Relaxed point defects in V2Se3S (P-6m2)

Each is one defect in a periodic cell, named by the atoms that it adds and removes. Nearby atoms may have rearranged, and its site needn't be the most stable one. Unless it was free, the lattice is the bulk crystal's, which may come from another functional.

One Se vacancy (S18Se53V36, net moment 1.3 μB), relaxed in r2SCAN+rVV10:
107
Lattice="-9.8846 0 0 4.9423 -8.5603 0 0 0 25.3249" pbc="T T T"
V -3.295 -5.708 0.002
V 0 -5.707 0.004
V 3.295 -5.708 0.002
V -4.942 -2.853 0.002
V -1.647 -2.853 0.002
V 1.647 -2.853 0.002
V -6.591 0 0.002
V -3.294 0 0.002
S -4.942 -6.664 1.453
S -1.648 -6.658 1.455
S 1.648 -6.658 1.455
S -6.59 -3.805 1.455
S -3.295 -3.805 1.455
S 0 -3.804 1.455
S -4.942 -0.951 1.455
S -8.242 -0.948 1.453
S -1.642 -0.948 1.453
Se -1.698 -8.559 4.594
Se 1.698 -8.559 4.594
Se -3.319 -5.751 4.594
Se 3.319 -5.751 4.594
Se 0 -5.707 4.634
Se -4.942 -2.853 4.6
Se -1.621 -2.81 4.594
Se 1.621 -2.81 4.594
V -1.677 -6.675 6.196
V 1.677 -6.675 6.196
V -6.611 -3.817 6.171
V -3.274 -3.817 6.171
V 0 -3.77 6.196
V -4.942 -0.927 6.171
V -4.942 -6.532 6.272
V -8.128 -1.014 6.272
V -1.757 -1.014 6.272
Se 0 0 7.604
Se -4.942 -2.853 7.744
Se -1.615 -8.553 7.831
Se 1.615 -8.553 7.831
Se -3.272 -5.682 7.831
Se 0 -5.707 7.761
Se 3.272 -5.682 7.831
Se -1.658 -2.885 7.831
Se 1.658 -2.885 7.831
Se -4.942 -6.66 11.069
Se -1.647 -6.658 11.072
Se 1.647 -6.658 11.072
Se -6.587 -3.803 11.073
Se -3.298 -3.803 11.073
Se 0 -3.805 11.072
Se -8.239 -0.95 11.069
Se -4.942 -0.954 11.073
Se -1.646 -0.95 11.069
V -3.295 -5.707 12.662
V 0 -5.707 12.664
V 3.295 -5.707 12.662
V -4.942 -2.853 12.669
V -1.648 -2.853 12.662
V 1.648 -2.853 12.662
V -6.59 0 12.662
V -3.295 0 12.662
V 0 0 12.666
Se -4.942 -6.657 14.254
Se -1.648 -6.658 14.255
Se 1.648 -6.658 14.255
Se -6.591 -3.805 14.256
Se -3.293 -3.805 14.256
Se 0 -3.804 14.255
Se -8.237 -0.951 14.254
Se -1.648 -0.951 14.254
Se -4.942 -0.949 14.256
Se -3.295 -5.707 17.523
Se 0 -5.707 17.523
Se 3.295 -5.707 17.523
Se -4.942 -2.853 17.523
Se -1.647 -2.853 17.523
Se 1.647 -2.853 17.523
Se -6.59 0 17.523
Se -3.295 0 17.523
Se 0 0 17.523
V -4.942 -6.658 19.115
V -1.647 -6.658 19.115
V 1.647 -6.658 19.115
V -6.59 -3.805 19.115
V -3.295 -3.805 19.115
V 0 -3.805 19.115
V -8.237 -0.951 19.115
V -4.942 -0.951 19.115
V -1.647 -0.951 19.115
Se -3.295 -5.707 20.706
Se 0 -5.707 20.705
Se 3.295 -5.707 20.706
Se -4.942 -2.853 20.706
Se -1.647 -2.854 20.706
Se 1.647 -2.854 20.706
Se -6.59 0 20.706
Se -3.295 0 20.706
Se 0 0 20.706
S -4.942 -6.656 23.873
S -1.647 -6.658 23.877
S 1.647 -6.658 23.877
S -6.589 -3.804 23.876
S -3.295 -3.804 23.876
S 0 -3.805 23.877
S -8.235 -0.952 23.873
S -4.942 -0.952 23.876
S -1.649 -0.952 23.873
V 0 0 25.319
